Relaxed structures from a DFT study of C on O's site in MgO (Fm-3m)

They can include metastable forms, forms that only their symmetry keeps from distorting, and reference structures, such as a clean host or a free molecule. Many lattices were held, and may come from another functional. Learned potentials proposed many of the starting structures, and made any amorphous part.

A supercell with the defect (1 C, 80 Mg and 79 O atoms, net moment 2 μB), relaxed in HSE06:
160
Lattice="4.2038 8.4076 -8.4076 8.4076 8.4076 4.2038 8.4076 -8.4076 4.2038" pbc="T T T"
Mg 4.191 6.295 -6.295
O 6.297 6.263 -6.263
Mg 6.272 8.374 -6.229
O 8.412 2.102 -4.206
Mg 10.507 2.105 -4.204
Mg 4.204 4.204 -4.204
O 6.309 4.195 -4.194
Mg 8.411 4.205 -4.204
O 10.51 4.205 -4.204
O 4.197 6.302 -4.195
Mg 6.304 6.29 -4.188
O 8.409 6.306 -4.201
Mg 10.507 6.306 -4.205
O 6.299 8.403 -4.188
Mg 8.409 8.406 -4.2
O 10.508 8.407 -4.203
Mg 12.61 8.407 -4.203
O 8.401 10.504 -4.206
Mg 10.503 10.506 -4.206
O 12.609 10.505 -4.204
O 10.495 12.599 -4.205
Mg 12.593 12.596 -4.202
O 12.568 14.67 -4.196
O 8.408 0 -2.102
Mg 10.494 -0.002 -2.086
O 12.569 -0.008 -2.061
O 2.11 2.144 -2.144
Mg 4.217 2.113 -2.112
O 6.318 2.106 -2.106
Mg 8.412 2.106 -2.104
O 10.508 2.103 -2.102
Mg 12.616 2.095 -2.107
O 14.712 2.099 -2.104
O 4.21 4.213 -2.105
Mg 6.312 4.205 -2.101
O 8.413 4.207 -2.102
Mg 10.512 4.203 -2.102
O 12.613 4.203 -2.105
Mg 14.713 4.207 -2.1
O 6.309 6.306 -2.098
Mg 8.411 6.307 -2.101
O 10.512 6.306 -2.103
Mg 12.612 6.305 -2.104
O 14.713 6.306 -2.104
O 8.408 8.408 -2.102
Mg 10.51 8.408 -2.105
O 12.614 8.407 -2.106
Mg 14.718 8.407 -2.106
Mg 8.404 10.508 -2.103
O 10.506 10.509 -2.105
Mg 12.611 10.508 -2.103
O 14.716 10.506 -2.102
Mg 10.503 12.61 -2.103
O 12.605 12.602 -2.099
Mg 14.712 12.596 -2.085
Mg 6.308 -2.106 0
O 8.403 -2.102 0.002
Mg 10.503 -2.102 0.001
C 2.102 -0.001 0
Mg 4.28 0.034 -0.032
O 6.32 0.005 -0.004
Mg 8.407 0.001 0.004
O 10.497 0.001 0.012
Mg 12.593 -0.002 0.016
O 4.247 2.145 -0.008
Mg 6.323 2.12 -0.001
O 8.411 2.106 0.001
Mg 10.51 2.104 0
O 12.61 2.102 0.003
Mg 14.71 2.104 0.004
Mg 2.136 2.177 -0.034
Mg 4.221 4.22 -0.002
O 6.319 4.216 0.001
Mg 8.413 4.21 0.002
O 10.512 4.205 0
Mg 12.611 4.204 0
O 14.711 4.202 0
Mg 16.809 4.197 -0.002
Mg 6.312 6.309 0.002
O 8.414 6.311 0.001
Mg 10.513 6.304 -0.003
O 12.612 6.305 -0.004
Mg 14.713 6.304 0
O 16.811 6.301 -0.001
Mg 18.9 6.288 0.002
Mg 8.407 8.409 -0.003
O 10.516 8.413 -0.015
Mg 12.63 8.41 -0.016
O 14.726 8.407 -0.012
Mg 16.816 8.406 -0.004
O 18.902 8.402 0.003
Mg 20.943 8.373 0.033
Mg 10.511 10.526 -0.015
O 12.618 10.513 -0.009
Mg 14.719 10.509 0
Mg 10.544 8.442 2.026
Mg 6.306 -4.204 2.102
O 8.405 -4.201 2.102
Mg 10.51 -4.189 2.086
Mg 4.196 -2.098 2.098
O 6.304 -2.1 2.101
Mg 8.404 -2.101 2.103
O 10.506 -2.099 2.102
Mg 12.611 -2.101 2.103
O 4.201 0 2.1
Mg 6.308 0.001 2.106
O 8.405 0.001 2.105
Mg 10.505 0.001 2.106
O 12.609 0 2.106
Mg 14.712 -0.001 2.105
Mg 4.199 2.097 2.094
O 6.308 2.101 2.102
Mg 8.408 2.102 2.103
O 10.509 2.102 2.104
Mg 12.61 2.103 2.104
O 14.711 2.101 2.103
Mg 6.306 4.204 2.102
O 8.409 4.202 2.103
Mg 10.51 4.201 2.1
O 12.61 4.204 2.104
Mg 14.711 4.204 2.102
O 16.81 4.2 2.101
O 6.303 6.306 2.101
Mg 8.413 6.311 2.111
O 10.511 6.308 2.104
Mg 12.607 6.313 2.107
O 14.715 6.304 2.102
Mg 16.811 6.301 2.103
O 18.904 6.301 2.106
O 8.41 8.408 2.103
O 12.654 8.415 2.06
Mg 14.729 8.41 2.086
O 8.409 -6.308 4.203
Mg 8.404 -4.2 4.202
O 10.513 -4.188 4.199
O 8.406 -2.101 4.203
Mg 10.509 -2.099 4.202
O 12.614 -2.098 4.203
O 10.51 0 4.204
Mg 12.613 0 4.204
O 14.715 0 4.203
Mg 10.509 2.099 4.205
O 12.613 2.101 4.204
Mg 14.715 2.102 4.205
O 16.814 2.101 4.201
O 10.505 4.188 4.209
Mg 12.615 4.2 4.205
O 14.713 4.203 4.204
Mg 16.812 4.202 4.204
O 18.914 4.213 4.194
Mg 10.475 6.23 4.238
O 12.61 6.308 4.204
O 12.609 -4.202 6.305
Mg 12.611 -2.102 6.305
O 12.614 -0.001 6.302
Mg 14.711 -0.001 6.302
Mg 12.615 2.101 6.305
O 14.715 2.1 6.306
Mg 16.823 2.097 6.311
O 12.614 4.201 6.305
